Relaxed structures from a DFT study of gaseous nPrNH2; name: propylamine

They can include metastable forms and fragments. An ion may have rearranged or come apart. Learned potentials proposed many of the starting structures.

The neutral form of the molecule with SMILES CCCN (3 C, 9 H and 1 N atoms, singlet), relaxed in ωB97X-D3(BJ):
13
pbc="F F F"
C -1.741 -0.011 0.08
C -0.316 0.509 -0.1
C 0.746 -0.577 0.096
N 2.135 -0.149 -0.062
H -1.888 -0.425 1.092
H -1.965 -0.815 -0.641
H -2.486 0.786 -0.066
H -0.2 0.945 -1.109
H -0.123 1.331 0.613
H 0.561 -1.402 -0.614
H 0.638 -1.017 1.103
H 2.355 0.591 0.597
H 2.284 0.235 -0.989

The cation of the molecule with SMILES CCCN (3 C, 9 H and 1 N atoms, charge +1, doublet), relaxed in ωB97X-D3(BJ):
13
pbc="F F F"
C -1.752 -0.067 0.015
C -0.375 0.508 -0.29
C 0.741 -0.495 0.287
N 2.01 0.027 0.011
H -1.925 -0.168 1.096
H -1.905 -1.044 -0.466
H -2.506 0.629 -0.385
H -0.203 0.614 -1.371
H -0.223 1.488 0.188
H 0.609 -1.461 -0.223
H 0.588 -0.566 1.374
H 2.48 -0.156 -0.875
H 2.461 0.692 0.638

The neutral form of the molecule with SMILES CCC[NH] (3 C, 8 H and 1 N atoms, doublet), relaxed in ωB97X-D3(BJ):
12
pbc="F F F"
C 1.336 0.529 0.307
C 0.387 -0.662 0.207
C -1.053 -0.233 -0.048
N -1.205 0.414 -1.324
H 2.369 0.203 0.456
H 1.294 1.127 -0.606
H 1.064 1.176 1.147
H 0.7 -1.32 -0.609
H 0.424 -1.253 1.128
H -1.397 0.442 0.754
H -1.729 -1.104 -0.001
H -2.19 0.681 -1.412

The cation of the molecule with SMILES CCC[NH] (3 C, 8 H and 1 N atoms, charge +1, singlet), relaxed in ωB97X-D3(BJ):
12
pbc="F F F"
C 1.238 0.639 0.168
C 0.549 -0.712 0.037
C -0.914 -0.681 -0.132
N -1.604 0.399 -0.171
H 2.31 0.49 0.287
H 1.097 1.255 -0.725
H 0.89 1.188 1.047
H 0.934 -1.295 -0.812
H 0.734 -1.359 0.906
H -1.157 1.306 -0.085
H -1.464 -1.616 -0.231
H -2.612 0.386 -0.289

The anion of the molecule with SMILES CCC[NH] (3 C, 8 H and 1 N atoms, charge -1, singlet), relaxed in ωB97X-D3(BJ):
12
pbc="F F F"
C 1.328 0.52 0.293
C 0.365 -0.662 0.217
C -1.078 -0.209 -0.06
N -1.142 0.522 -1.288
H 2.369 0.2 0.435
H 1.239 1.098 -0.629
H 1.057 1.181 1.127
H 0.672 -1.322 -0.604
H 0.406 -1.244 1.152
H -1.389 0.36 0.865
H -1.702 -1.14 -0.016
H -2.126 0.695 -1.493

The neutral form of the molecule with SMILES CC[CH]N (3 C, 8 H and 1 N atoms, doublet), relaxed in ωB97X-D3(BJ):
12
pbc="F F F"
C -1.665 0.173 -0.298
C -0.28 0.472 0.271
C 0.723 -0.574 -0.091
N 2.056 -0.343 0.262
H -2.035 -0.789 0.07
H -1.636 0.124 -1.389
H -2.386 0.941 -0.008
H 0.065 1.449 -0.095
H -0.349 0.574 1.366
H 0.42 -1.617 -0.081
H 2.372 0.604 0.1
H 2.715 -1.013 -0.105

The anion of the molecule with SMILES CC[CH]N (3 C, 8 H and 1 N atoms, charge -1, singlet), relaxed in ωB97X-D3(BJ):
12
pbc="F F F"
C 1.276 0.666 0.056
C 0.267 -0.324 0.654
C -0.574 -1.057 -0.367
N -1.645 -0.194 -0.916
H 1.977 0.133 -0.595
H 1.84 1.21 0.829
H 0.757 1.41 -0.561
H -0.364 0.27 1.376
H 0.818 -1.057 1.262
H -1.064 -1.906 0.135
H -1.285 0.383 -1.665
H -2.002 0.466 -0.206
